Relaxed structures from a DFT study of CO adsorbed on hydroxylated rutile SnO2(110), with 4.7 terminal OH and 4.7 bridging OH per nm²

They can include metastable forms and reference structures, such as a clean host or a free molecule. Learned potentials proposed many of the starting structures, and made any amorphous part.

A slab (CH24O109Sn48), relaxed in r2SCAN+rVV10 with the first 90 atoms held:
182
Lattice="11.7086 0 0 4.0184 10.9974 0 0 0 32" pbc="T T F"
H 0.828 0.143 5.003
H 3.453 1.976 5.006
H 6.062 3.806 5
H 8.692 5.643 5.003
H 11.317 7.475 5.007
H 13.927 9.304 5.001
O 2.922 1.295 5.444
O 5.537 3.125 5.444
O 8.164 4.962 5.444
O 10.786 6.794 5.445
O 13.402 8.622 5.445
O 4.319 10.459 5.444
H 6.565 1.755 5.693
H 9.187 3.588 5.692
H 11.807 5.422 5.694
H 2.718 7.256 5.695
H 5.341 9.089 5.694
H 7.963 10.921 5.693
O 7.095 1.01 6.107
O 9.716 2.843 6.107
O 12.337 4.676 6.109
O 3.249 6.51 6.108
O 5.871 8.343 6.108
O 8.492 10.176 6.108
O 9.669 0.12 7.24
O 12.29 1.953 7.241
O 3.202 3.786 7.242
O 5.824 5.619 7.24
O 8.445 7.452 7.241
O 11.066 9.284 7.242
Sn 2.659 1.777 7.392
Sn 5.279 3.61 7.392
Sn 7.901 5.443 7.391
Sn 10.522 7.275 7.392
Sn 13.143 9.109 7.392
Sn 4.056 10.942 7.392
Sn 8.5 1.793 7.465
Sn 11.122 3.626 7.466
Sn 2.034 5.459 7.466
Sn 4.655 7.292 7.465
Sn 7.277 9.125 7.465
Sn 9.898 10.958 7.466
O 4.719 1.633 7.638
O 7.339 3.466 7.635
O 9.961 5.299 7.638
O 12.582 7.132 7.638
O 3.494 8.965 7.635
O 6.116 10.798 7.637
O 7.262 0.776 8.745
O 9.883 2.609 8.745
O 12.504 4.442 8.746
O 3.417 6.274 8.745
O 6.038 8.107 8.745
O 8.659 9.94 8.746
O 11.658 0.071 9.449
O 2.571 1.904 9.449
O 5.192 3.738 9.449
O 7.813 5.571 9.449
O 10.434 7.403 9.45
O 13.056 9.236 9.45
Sn 1.314 0.911 10.747
O 5.114 1.058 10.712
Sn 3.936 2.744 10.747
O 7.735 2.891 10.712
Sn 6.556 4.577 10.747
O 10.356 4.724 10.713
Sn 9.178 6.41 10.747
O 12.977 6.557 10.713
Sn 11.799 8.243 10.747
O 3.89 8.39 10.713
Sn 14.42 10.076 10.748
O 6.511 10.223 10.714
Sn 7.173 0.904 10.802
Sn 9.794 2.737 10.802
Sn 12.415 4.57 10.802
Sn 3.328 6.403 10.802
Sn 5.949 8.236 10.802
Sn 8.57 10.069 10.803
O 9.226 0.759 10.857
O 11.847 2.592 10.857
O 2.76 4.425 10.857
O 5.381 6.258 10.858
O 8.002 8.091 10.858
O 10.623 9.924 10.857
O 2.657 1.782 12.054
O 5.278 3.615 12.054
O 7.899 5.448 12.054
O 10.52 7.28 12.055
O 13.141 9.114 12.055
O 4.054 10.947 12.054
O 7.123 0.976 12.848
O 9.744 2.809 12.848
O 12.365 4.642 12.848
O 3.278 6.475 12.848
O 5.899 8.308 12.848
O 8.52 10.141 12.848
O 9.642 0.165 14.044
O 12.263 1.997 14.044
O 3.175 3.831 14.044
O 5.797 5.663 14.044
O 8.418 7.497 14.045
O 11.039 9.33 14.044
Sn 11.695 0.02 14.101
Sn 2.607 1.853 14.1
Sn 5.228 3.685 14.099
Sn 7.85 5.519 14.099
Sn 10.471 7.351 14.1
Sn 13.092 9.184 14.101
Sn 5.845 0.013 14.155
O 4.666 1.699 14.19
Sn 8.466 1.846 14.155
O 7.287 3.532 14.19
Sn 11.087 3.679 14.154
O 9.909 5.365 14.19
Sn 13.709 5.512 14.155
O 12.53 7.197 14.19
Sn 4.621 7.345 14.155
O 3.443 9.03 14.191
Sn 7.242 9.177 14.156
O 6.063 10.863 14.19
O 7.21 0.85 15.452
O 9.832 2.684 15.453
O 12.453 4.515 15.452
O 3.366 6.35 15.454
O 5.986 8.181 15.453
O 8.608 10.016 15.452
O 11.606 0.146 16.157
O 2.519 1.979 16.156
O 5.139 3.812 16.156
O 7.762 5.646 16.154
O 10.384 7.479 16.156
O 13.005 9.311 16.157
O 5.063 1.121 17.266
O 7.684 2.953 17.263
O 10.306 4.786 17.263
O 12.925 6.618 17.261
O 3.841 8.452 17.27
O 6.46 10.285 17.261
Sn 1.281 0.96 17.436
Sn 3.902 2.793 17.436
Sn 6.524 4.626 17.431
Sn 9.146 6.46 17.433
Sn 11.767 8.292 17.437
Sn 14.387 10.125 17.439
Sn 7.123 0.976 17.51
Sn 9.744 2.809 17.51
Sn 12.366 4.642 17.508
Sn 3.277 6.475 17.511
Sn 5.9 8.308 17.511
Sn 8.52 10.141 17.509
O 9.2 0.801 17.662
O 11.821 2.634 17.663
O 2.734 4.466 17.661
O 5.356 6.299 17.669
O 7.978 8.132 17.658
O 10.597 9.966 17.663
O 2.688 1.742 18.794
O 5.308 3.578 18.794
O 7.932 5.409 18.791
O 10.551 7.241 18.794
O 13.172 9.073 18.795
O 4.085 10.907 18.796
H 3.219 0.995 19.205
H 5.841 2.835 19.211
H 8.463 4.66 19.203
H 11.081 6.495 19.206
H 13.703 8.324 19.206
H 4.615 10.163 19.21
O 6.866 1.466 19.456
O 9.478 3.301 19.456
O 12.107 5.125 19.457
O 3.003 6.954 19.457
O 5.658 8.804 19.458
O 8.253 10.621 19.457
H 6.347 0.785 19.907
H 8.938 2.631 19.9
H 11.578 4.445 19.899
H 2.466 6.275 19.89
H 5.174 8.112 19.93
H 7.709 9.944 19.887
C 6.273 5.107 21.328
O 5.704 6.077 21.253

A slab (CH24O109Sn48), relaxed in r2SCAN+rVV10 with the first 90 atoms held:
182
Lattice="11.7086 0 0 4.0184 10.9974 0 0 0 32" pbc="T T F"
H 0.828 0.143 5.003
H 3.453 1.976 5.006
H 6.062 3.806 5
H 8.692 5.643 5.003
H 11.317 7.475 5.007
H 13.927 9.304 5.001
O 2.922 1.295 5.444
O 5.537 3.125 5.444
O 8.164 4.962 5.444
O 10.786 6.794 5.445
O 13.402 8.622 5.445
O 4.319 10.459 5.444
H 6.565 1.755 5.693
H 9.187 3.588 5.692
H 11.807 5.422 5.694
H 2.718 7.256 5.695
H 5.341 9.089 5.694
H 7.963 10.921 5.693
O 7.095 1.01 6.107
O 9.716 2.843 6.107
O 12.337 4.676 6.109
O 3.249 6.51 6.108
O 5.871 8.343 6.108
O 8.492 10.176 6.108
O 9.669 0.12 7.24
O 12.29 1.953 7.241
O 3.202 3.786 7.242
O 5.824 5.619 7.24
O 8.445 7.452 7.241
O 11.066 9.284 7.242
Sn 2.659 1.777 7.392
Sn 5.279 3.61 7.392
Sn 7.901 5.443 7.391
Sn 10.522 7.275 7.392
Sn 13.143 9.109 7.392
Sn 4.056 10.942 7.392
Sn 8.5 1.793 7.465
Sn 11.122 3.626 7.466
Sn 2.034 5.459 7.466
Sn 4.655 7.292 7.465
Sn 7.277 9.125 7.465
Sn 9.898 10.958 7.466
O 4.719 1.633 7.638
O 7.339 3.466 7.635
O 9.961 5.299 7.638
O 12.582 7.132 7.638
O 3.494 8.965 7.635
O 6.116 10.798 7.637
O 7.262 0.776 8.745
O 9.883 2.609 8.745
O 12.504 4.442 8.746
O 3.417 6.274 8.745
O 6.038 8.107 8.745
O 8.659 9.94 8.746
O 11.658 0.071 9.449
O 2.571 1.904 9.449
O 5.192 3.738 9.449
O 7.813 5.571 9.449
O 10.434 7.403 9.45
O 13.056 9.236 9.45
Sn 1.314 0.911 10.747
O 5.114 1.058 10.712
Sn 3.936 2.744 10.747
O 7.735 2.891 10.712
Sn 6.556 4.577 10.747
O 10.356 4.724 10.713
Sn 9.178 6.41 10.747
O 12.977 6.557 10.713
Sn 11.799 8.243 10.747
O 3.89 8.39 10.713
Sn 14.42 10.076 10.748
O 6.511 10.223 10.714
Sn 7.173 0.904 10.802
Sn 9.794 2.737 10.802
Sn 12.415 4.57 10.802
Sn 3.328 6.403 10.802
Sn 5.949 8.236 10.802
Sn 8.57 10.069 10.803
O 9.226 0.759 10.857
O 11.847 2.592 10.857
O 2.76 4.425 10.857
O 5.381 6.258 10.858
O 8.002 8.091 10.858
O 10.623 9.924 10.857
O 2.657 1.782 12.054
O 5.278 3.615 12.054
O 7.899 5.448 12.054
O 10.52 7.28 12.055
O 13.141 9.114 12.055
O 4.054 10.947 12.054
O 7.123 0.977 12.848
O 9.744 2.809 12.848
O 12.365 4.642 12.848
O 3.277 6.475 12.848
O 5.899 8.308 12.848
O 8.52 10.141 12.848
O 9.642 0.165 14.044
O 12.262 1.998 14.044
O 3.175 3.831 14.044
O 5.796 5.664 14.044
O 8.417 7.497 14.044
O 11.039 9.33 14.045
Sn 11.694 0.02 14.101
Sn 2.607 1.853 14.1
Sn 5.228 3.686 14.1
Sn 7.849 5.519 14.1
Sn 10.47 7.352 14.1
Sn 13.092 9.185 14.101
Sn 5.845 0.013 14.154
O 4.666 1.7 14.19
Sn 8.466 1.846 14.155
O 7.287 3.532 14.19
Sn 11.087 3.679 14.154
O 9.908 5.365 14.191
Sn 13.708 5.512 14.155
O 12.53 7.198 14.19
Sn 4.621 7.345 14.154
O 3.442 9.031 14.191
Sn 7.241 9.178 14.156
O 6.063 10.864 14.19
O 7.211 0.851 15.452
O 9.831 2.684 15.453
O 12.452 4.516 15.451
O 3.366 6.351 15.453
O 5.985 8.181 15.453
O 8.608 10.016 15.452
O 11.606 0.145 16.157
O 2.519 1.979 16.155
O 5.14 3.814 16.157
O 7.76 5.646 16.156
O 10.382 7.478 16.156
O 13.006 9.311 16.157
O 5.063 1.122 17.264
O 7.684 2.954 17.264
O 10.306 4.787 17.266
O 12.924 6.619 17.257
O 3.841 8.452 17.276
O 6.459 10.285 17.259
Sn 1.281 0.961 17.436
Sn 3.902 2.794 17.435
Sn 6.524 4.628 17.436
Sn 9.145 6.46 17.436
Sn 11.765 8.293 17.435
Sn 14.387 10.126 17.439
Sn 7.123 0.977 17.509
Sn 9.744 2.81 17.51
Sn 12.365 4.642 17.508
Sn 3.275 6.476 17.51
Sn 5.901 8.308 17.511
Sn 8.52 10.142 17.509
O 9.199 0.801 17.663
O 11.821 2.635 17.662
O 2.734 4.467 17.658
O 5.353 6.301 17.674
O 7.977 8.133 17.657
O 10.597 9.967 17.661
O 2.687 1.743 18.793
O 5.311 3.573 18.794
O 7.929 5.409 18.793
O 10.55 7.243 18.794
O 13.17 9.074 18.795
O 4.084 10.91 18.796
H 3.218 0.997 19.206
H 5.842 2.823 19.202
H 8.46 4.664 19.207
H 11.081 6.498 19.207
H 13.698 8.325 19.207
H 4.615 10.167 19.212
O 6.86 1.462 19.457
O 9.483 3.292 19.458
O 12.114 5.134 19.455
O 2.988 6.941 19.459
O 5.667 8.813 19.457
O 8.257 10.623 19.456
H 6.332 0.781 19.899
H 8.954 2.611 19.898
H 11.604 4.449 19.911
H 2.43 6.266 19.874
H 5.202 8.117 19.94
H 7.716 9.946 19.888
O 5.646 5.904 21.184
C 4.704 5.306 21.348

A slab (CH24O109Sn48), relaxed in r2SCAN+rVV10 with the first 90 atoms held:
182
Lattice="11.7086 0 0 4.0184 10.9974 0 0 0 32" pbc="T T F"
H 0.828 0.143 5.003
H 3.453 1.976 5.006
H 6.062 3.806 5
H 8.692 5.643 5.003
H 11.317 7.475 5.007
H 13.927 9.304 5.001
O 2.922 1.295 5.444
O 5.537 3.125 5.444
O 8.164 4.962 5.444
O 10.786 6.794 5.445
O 13.402 8.622 5.445
O 4.319 10.459 5.444
H 6.565 1.755 5.693
H 9.187 3.588 5.692
H 11.807 5.422 5.694
H 2.718 7.256 5.695
H 5.341 9.089 5.694
H 7.963 10.921 5.693
O 7.095 1.01 6.107
O 9.716 2.843 6.107
O 12.337 4.676 6.109
O 3.249 6.51 6.108
O 5.871 8.343 6.108
O 8.492 10.176 6.108
O 9.669 0.12 7.24
O 12.29 1.953 7.241
O 3.202 3.786 7.242
O 5.824 5.619 7.24
O 8.445 7.452 7.241
O 11.066 9.284 7.242
Sn 2.659 1.777 7.392
Sn 5.279 3.61 7.392
Sn 7.901 5.443 7.391
Sn 10.522 7.275 7.392
Sn 13.143 9.109 7.392
Sn 4.056 10.942 7.392
Sn 8.5 1.793 7.465
Sn 11.122 3.626 7.466
Sn 2.034 5.459 7.466
Sn 4.655 7.292 7.465
Sn 7.277 9.125 7.465
Sn 9.898 10.958 7.466
O 4.719 1.633 7.638
O 7.339 3.466 7.635
O 9.961 5.299 7.638
O 12.582 7.132 7.638
O 3.494 8.965 7.635
O 6.116 10.798 7.637
O 7.262 0.776 8.745
O 9.883 2.609 8.745
O 12.504 4.442 8.746
O 3.417 6.274 8.745
O 6.038 8.107 8.745
O 8.659 9.94 8.746
O 11.658 0.071 9.449
O 2.571 1.904 9.449
O 5.192 3.738 9.449
O 7.813 5.571 9.449
O 10.434 7.403 9.45
O 13.056 9.236 9.45
Sn 1.314 0.911 10.747
O 5.114 1.058 10.712
Sn 3.936 2.744 10.747
O 7.735 2.891 10.712
Sn 6.556 4.577 10.747
O 10.356 4.724 10.713
Sn 9.178 6.41 10.747
O 12.977 6.557 10.713
Sn 11.799 8.243 10.747
O 3.89 8.39 10.713
Sn 14.42 10.076 10.748
O 6.511 10.223 10.714
Sn 7.173 0.904 10.802
Sn 9.794 2.737 10.802
Sn 12.415 4.57 10.802
Sn 3.328 6.403 10.802
Sn 5.949 8.236 10.802
Sn 8.57 10.069 10.803
O 9.226 0.759 10.857
O 11.847 2.592 10.857
O 2.76 4.425 10.857
O 5.381 6.258 10.858
O 8.002 8.091 10.858
O 10.623 9.924 10.857
O 2.657 1.782 12.054
O 5.278 3.615 12.054
O 7.899 5.448 12.054
O 10.52 7.28 12.055
O 13.141 9.114 12.055
O 4.054 10.947 12.054
O 3.264 6.458 12.846
O 5.912 8.31 12.841
O 7.132 0.963 12.869
O 9.749 2.795 12.864
O 12.364 4.628 12.861
O 8.546 10.144 12.861
Sn 11.702 0.01 14.105
O 9.652 0.156 14.119
Sn 2.613 1.843 14.099
O 12.267 1.989 14.114
Sn 5.237 3.678 14.099
O 3.177 3.83 14.107
Sn 7.853 5.512 14.103
Sn 13.702 5.502 14.15
O 5.796 5.666 14.075
Sn 4.617 7.337 14.084
Sn 10.475 7.34 14.102
O 8.418 7.495 14.093
Sn 7.262 9.185 14.122
Sn 13.098 9.177 14.103
O 11.043 9.321 14.127
Sn 5.852 0.013 14.187
O 4.671 1.696 14.229
Sn 8.471 1.842 14.172
O 7.293 3.531 14.229
Sn 11.083 3.67 14.163
O 9.907 5.358 14.232
O 12.535 7.191 14.229
O 3.451 9.02 14.214
O 6.069 10.852 14.218
O 5.949 8.203 15.425
O 7.217 0.849 15.49
O 9.838 2.691 15.497
O 12.44 4.548 15.483
O 3.367 6.408 15.465
O 8.562 10.02 15.506
O 11.672 0.045 16.222
O 2.544 1.911 16.189
O 5.152 3.827 16.185
O 7.745 5.664 16.204
O 10.4 7.432 16.198
O 13.084 9.228 16.211
O 5.071 1.101 17.309
O 7.701 2.939 17.31
Sn 3.927 2.766 17.435
O 10.335 4.782 17.394
Sn 5.943 8.242 17.396
Sn 1.291 0.963 17.482
Sn 7.136 0.964 17.539
Sn 6.547 4.588 17.474
Sn 12.382 4.62 17.518
Sn 3.307 6.418 17.477
Sn 9.152 6.435 17.48
O 12.979 6.63 17.461
Sn 11.76 8.286 17.451
Sn 14.387 10.125 17.492
Sn 9.757 2.793 17.553
O 2.75 4.435 17.634
Sn 8.539 10.13 17.564
O 6.423 10.218 17.571
O 9.208 0.788 17.689
O 11.838 2.631 17.713
O 3.885 8.416 17.716
O 10.61 9.95 17.671
O 5.363 6.283 17.825
O 7.972 8.112 17.772
O 5.3 3.562 18.847
O 11.688 0.041 18.9
O 2.7 1.758 18.854
O 7.936 5.392 18.871
O 10.548 7.259 18.863
O 13.091 9.159 18.883
H 3.228 1.04 19.29
H 5.832 2.812 19.255
H 8.469 4.635 19.27
H 11.063 6.541 19.299
O 6.856 1.439 19.496
O 9.459 3.244 19.513
O 12.307 5.096 19.536
H 13.531 8.512 19.452
H 4.452 10.414 19.479
O 8.422 10.649 19.538
O 2.906 6.284 19.727
H 13.728 5.774 19.782
H 6.264 0.771 19.878
H 8.886 2.568 19.904
H 11.934 4.378 20.063
H 3.566 5.694 20.121
H 8.159 9.903 20.087
O 6.139 8.066 20.234
C 5.901 7.001 20.649
O 5.639 5.962 21.082
